Relaxed structures: CoAl5

In CoAl5, every Co atom was replaced by Ni, Ru or Ir. Each began in the structure of CoAl5, and the atoms and the lattice relaxed within its symmetry.

NiAl5 (I4/mcm), relaxed in r2SCAN+rVV10 (our DFT code):
{"group": "I4/mcm", "cell": {"a": 6.156, "c": 9.759}, "sites": [["Al", "4c", 0, 0, 0], ["Al", "16l", 0.1543, 0.3457, 0.3561], ["Ni", "4a", 0, 0, 0.25]]}

RuAl5 (I4/mcm), relaxed in TM (VASP):
{"group": "I4/mcm", "cell": {"a": 6.314, "c": 9.761}, "sites": [["Al", "4c", 0, 0, 0], ["Al", "16l", 0.1547, 0.3453, 0.3559], ["Ru", "4a", 0, 0, 0.25]]}

RuAl5 (I4/mcm), relaxed in r2SCAN+rVV10 (our DFT code):
{"group": "I4/mcm", "cell": {"a": 6.378, "c": 9.701}, "sites": [["Al", "4c", 0, 0, 0], ["Al", "16l", 0.1541, 0.3459, 0.3538], ["Ru", "4a", 0, 0, 0.25]]}

IrAl5 (I4/mcm), relaxed in TM (VASP):
{"group": "I4/mcm", "cell": {"a": 6.338, "c": 9.715}, "sites": [["Al", "4c", 0, 0, 0], ["Al", "16l", 0.1529, 0.3471, 0.3562], ["Ir", "4a", 0, 0, 0.25]]}

IrAl5 (I4/mcm), relaxed in r2SCAN+rVV10 (our DFT code):
{"group": "I4/mcm", "cell": {"a": 6.405, "c": 9.659}, "sites": [["Al", "4c", 0, 0, 0], ["Al", "16l", 0.1529, 0.3471, 0.3552], ["Ir", "4a", 0, 0, 0.25]]}

RuAl5 (I4/mcm), held on the lattice of CoAl5, relaxed in r2SCAN (our DFT code):
{"group": "I4/mcm", "cell": {"a": 6.225, "c": 9.473}, "sites": [["Al", "4c", 0, 0, 0], ["Al", "16l", 0.1534, 0.3466, 0.3558], ["Ru", "4a", 0, 0, 0.25]]}

RuAl5 (I4/mcm), held on the lattice of CoAl5, relaxed in PBEsol (our DFT code):
{"group": "I4/mcm", "cell": {"a": 6.196, "c": 9.527}, "sites": [["Al", "4c", 0, 0, 0], ["Al", "16l", 0.154, 0.346, 0.3569], ["Ru", "4a", 0, 0, 0.25]]}

RuAl5 (I4/mcm), held on the lattice of CoAl5, relaxed in TM (VASP):
{"group": "I4/mcm", "cell": {"a": 6.154, "c": 9.525}, "sites": [["Al", "4c", 0, 0, 0], ["Al", "16l", 0.1539, 0.3461, 0.3578], ["Ru", "4a", 0, 0, 0.25]]}

RuAl5 (I4/mcm), held on the lattice of CoAl5, relaxed in r2SCAN+rVV10 (our DFT code):
{"group": "I4/mcm", "cell": {"a": 6.211, "c": 9.472}, "sites": [["Al", "4c", 0, 0, 0], ["Al", "16l", 0.1534, 0.3466, 0.3561], ["Ru", "4a", 0, 0, 0.25]]}
